Relaxed point defects in Sc4GeTe3 (Cmmm)

Each is one defect in a periodic cell, named by the atoms that it adds and removes. Nearby atoms may have rearranged, and its site needn't be the most stable one. Unless it was free, the lattice is the bulk crystal's, which may come from another functional.

One Sc vacancy (Ge6Sc23Te18), relaxed in r2SCAN:
47
Lattice="-4.1354 5.8106 8.1517 -4.1354 -5.8106 8.1517 16.5417 0 -8.1517" pbc="T T T"
Te 14.461 -2.908 -4.058
Sc 10.585 -0.004 -4.074
Sc 14.266 0.016 -4.091
Sc 12.446 2.699 -2.088
Sc 12.391 -2.711 -2.01
Te 8.271 0.009 -2.038
Ge 12.416 -0.005 -2.033
Te 6.202 -2.906 0.008
Te 10.371 -2.909 0.034
Sc 2.275 0.016 0.015
Sc 5.957 -0.004 -0.002
Sc 10.581 -0.01 0.031
Te 6.198 2.903 0.01
Te 10.349 2.905 -0.026
Sc 8.308 -3.12 2.033
Sc 4.12 -2.688 2.049
Te 0 -0.079 2.038
Ge 4.13 -0.002 2.04
Te 8.265 0.006 2.033
Sc 4.099 2.691 2.043
Sc 8.286 3.123 2.027
Ge 8.277 5.808 2.036
Te 2.035 2.902 4.042
Te 2.057 -2.906 4.102
Te 6.208 -2.907 4.065
Sc 2.274 0.019 4.068
Sc 5.961 -0.001 4.079
Te 6.204 2.905 4.068
Sc 4.135 -2.681 6.114
Te -0.002 -0.01 6.132
Ge 4.135 0.007 6.114
Te 8.272 -0.01 6.096
Sc 4.135 2.709 6.114
Sc 0.015 3.1 6.086
Sc -0.04 -3.112 6.164
Sc 2.31 -0.001 8.148
Te -2.055 2.902 8.134
Te -2.129 -2.914 8.208
Sc -2.31 -0.012 8.188
Sc 5.997 0.019 8.159
Ge -4.135 0.047 10.19
Te 0.006 0.006 10.195
Sc -4.135 2.764 10.19
Te -6.142 -2.914 12.171
Sc -5.961 -0.012 12.191
Sc -2.31 -0.01 12.197
Ge -4.146 -0.005 14.26

One Te vacancy (Ge6Sc24Te17), relaxed in r2SCAN:
47
Lattice="-4.1354 5.8106 8.1517 -4.1354 -5.8106 8.1517 16.5417 0 -8.1517" pbc="T T T"
Sc 10.58 0 -4.08
Sc 14.24 -0.002 -4.078
Sc 12.431 2.682 -2.057
Sc 12.428 -2.704 -2.01
Te 8.268 0.002 -2.029
Ge 12.425 -0.011 -2.044
Te 6.189 -2.892 0.009
Te 10.346 -2.92 -0.01
Sc 5.925 0.023 0.005
Sc 10.614 -0.023 -0.004
Sc 2.291 0.08 0.004
Te 10.35 2.892 -0.008
Sc 8.278 -3.126 2.027
Te 0.013 0.024 2.018
Ge 4.115 0.011 2.045
Te 8.271 -0.002 2.03
Sc 4.111 2.704 2.012
Sc 8.28 3.118 2.045
Ge 8.273 5.809 2.036
Sc 4.108 -2.681 2.058
Te 2.06 2.904 4.048
Te -2.062 -2.903 4.105
Te 2.028 -2.907 4.119
Te 6.202 -2.905 4.076
Sc 2.299 0.003 4.079
Sc 5.959 0 4.081
Te 6.202 2.905 4.076
Ge -0.021 -5.798 6.118
Sc 4.126 -2.685 6.126
Te -0.015 -0.024 6.135
Ge 4.131 0.002 6.116
Te 8.284 0.019 6.127
Sc 4.124 2.693 6.108
Sc 0.002 3.123 6.106
Sc -0.052 -3.112 6.188
Sc -2.294 -0.079 8.149
Te 2.058 -2.89 8.163
Sc 2.309 0.007 8.153
Sc 5.959 -0.007 8.152
Te -2.069 2.905 8.152
Sc -4.086 -2.698 10.116
Ge -4.117 -0.012 10.187
Te -0.015 -0.019 10.178
Sc -4.14 2.687 10.199
Te -6.166 -2.903 12.186
Sc -5.962 0.009 12.226
Sc -2.311 -0.009 12.23
